Relaxed crystal structures

SrLa2S2F4 (I4/mmm), relaxed in r2SCAN:
{"group": "I4/mmm", "cell": {"a": 4.062, "c": 19.744}, "sites": [["Sr", "2a", 0, 0, 0], ["La", "4e", 0, 0, 0.345], ["S", "4e", 0, 0, 0.1966], ["F", "8g", 0, 0.5, 0.0726]]}

Sr2LaF7 (I4), relaxed in r2SCAN:
{"group": "I4", "cell": {"a": 9.244, "c": 17.57}, "sites": [["La", "8c", 0.314, 0.8879, 0], ["La", "2a", 0, 0, 0.1737], ["Sr", "2a", 0, 0, 0.8145], ["Sr", "2a", 0, 0, 0.4982], ["Sr", "8c", 0.3863, 0.1952, 0.1647], ["Sr", "8c", 0.3822, 0.1952, 0.8324], ["F", "8c", 0.3066, 0.1475, 0.0065], ["F", "8c", 0.2218, 0.8998, 0.1279], ["F", "8c", 0.2028, 0.8866, 0.8797], ["F", "8c", 0.4198, 0.7025, 0.0798], ["F", "8c", 0.4198, 0.7038, 0.9174], ["F", "8c", 0.1996, 0.0893, 0.2571], ["F", "8c", 0.2065, 0.0946, 0.7383], ["F", "4b", 0, 0.5, 0.0848], ["F", "4b", 0, 0.5, 0.9151], ["F", "4b", 0, 0.5, 0.2506], ["F", "2a", 0, 0, 0.0266]]}

NaSrLaBr6 (P3), relaxed in r2SCAN:
{"group": "P3", "cell": {"a": 8.068, "c": 4.695}, "sites": [["La", "1b", "1/3", "2/3", 0.25], ["Sr", "1c", "2/3", "1/3", 0.7529], ["Na", "1a", 0, 0, 0.9964], ["Br", "3d", 0.3776, 0.3023, 0.2518], ["Br", "3d", 0.6105, 0.7014, 0.752]]}

SrLaAgBr6 (P-6), relaxed in r2SCAN:
{"group": "P-6", "cell": {"a": 8.048, "c": 4.658}, "sites": [["La", "1c", "1/3", "2/3", 0], ["Sr", "1f", "2/3", "1/3", 0.5], ["Ag", "1a", 0, 0, 0], ["Br", "3j", 0.3695, 0.2919, 0], ["Br", "3k", 0.6077, 0.697, 0.5]]}

NaSrLaBr6 (P-31c), relaxed in r2SCAN:
{"group": "P-31c", "cell": {"a": 7.455, "c": 13.408}, "sites": [["Sr", "2b", 0, 0, 0], ["Na", "2c", "1/3", "2/3", 0.25], ["La", "2d", "2/3", "1/3", 0.25], ["Br", "12i", 0.3437, 0.0007, 0.1267]]}

NaSrLaI6 (P-31c), relaxed in r2SCAN:
{"group": "P-31c", "cell": {"a": 8.011, "c": 14.567}, "sites": [["Sr", "2b", 0, 0, 0], ["Na", "2c", "1/3", "2/3", 0.25], ["La", "2d", "2/3", "1/3", 0.25], ["I", "12i", 0.3451, 0.0025, 0.1255]]}

LiSrLaI6 (P-31c), relaxed in r2SCAN:
{"group": "P-31c", "cell": {"a": 7.84, "c": 14.516}, "sites": [["Sr", "2b", 0, 0, 0], ["Li", "2c", "1/3", "2/3", 0.25], ["La", "2d", "2/3", "1/3", 0.25], ["I", "12i", 0.3417, 0.9864, 0.1279]]}

SrLaBr5 (P21/c), relaxed in r2SCAN:
{"group": "P2_1/n", "cell": {"a": 16.482, "b": 6.957, "c": 7.892, "beta": 97.65}, "sites": [["La", "4e", 0.1122, 0.2674, 0.0898], ["Sr", "4e", 0.8859, 0.2834, 0.4186], ["Br", "4e", 0.0877, 0.1284, 0.4314], ["Br", "4e", 0.9148, 0.1167, 0.0719], ["Br", "4e", 0.2215, 0.5655, 0.3133], ["Br", "4e", 0.7851, 0.5939, 0.1701], ["Br", "4e", 0.0016, 0.5741, 0.2364]]}

Sr2LaAlO5 (Fmmm), relaxed in r2SCAN:
{"group": "Fmmm", "cell": {"a": 9.669, "b": 9.608, "c": 11.109}, "sites": [["La", "8g", 0.1802, 0, 0], ["Sr", "8h", 0, 0.3247, 0], ["Sr", "8f", 0.25, 0.25, 0.25], ["Al", "8i", 0, 0, 0.2513], ["O", "8e", 0.25, 0.25, 0], ["O", "16n", 0.1423, 0, 0.3504], ["O", "16m", 0, 0.1379, 0.1478]]}

SrLaBr5 (P63/m), relaxed in r2SCAN:
{"group": "P6_3/m", "cell": {"a": 8.156, "c": 23.029}, "sites": [["Sr", "2b", 0, 0, 0], ["Sr", "4f", "1/3", "2/3", 0.0538], ["La", "4f", "1/3", "2/3", 0.6543], ["La", "2c", "1/3", "2/3", 0.25], ["Br", "12i", 0.3857, 0.295, 0.052], ["Br", "12i", 0.6109, 0.6909, 0.1533], ["Br", "6h", 0.3883, 0.3006, 0.25]]}

SrLaBr5 (Cc), relaxed in r2SCAN:
{"group": "Cc", "cell": {"a": 16.521, "b": 6.978, "c": 7.859, "beta": 97.87}, "sites": [["La", "4a", 0.112, 0.2733, 0.088], ["Sr", "4a", 0.8855, 0.2757, 0.4139], ["Br", "4a", 0.0958, 0.1192, 0.4339], ["Br", "4a", 0.9249, 0.1263, 0.0697], ["Br", "4a", 0.2154, 0.572, 0.3264], ["Br", "4a", 0.7787, 0.591, 0.1838], ["Br", "4a", 0.0033, 0.573, 0.2525]]}
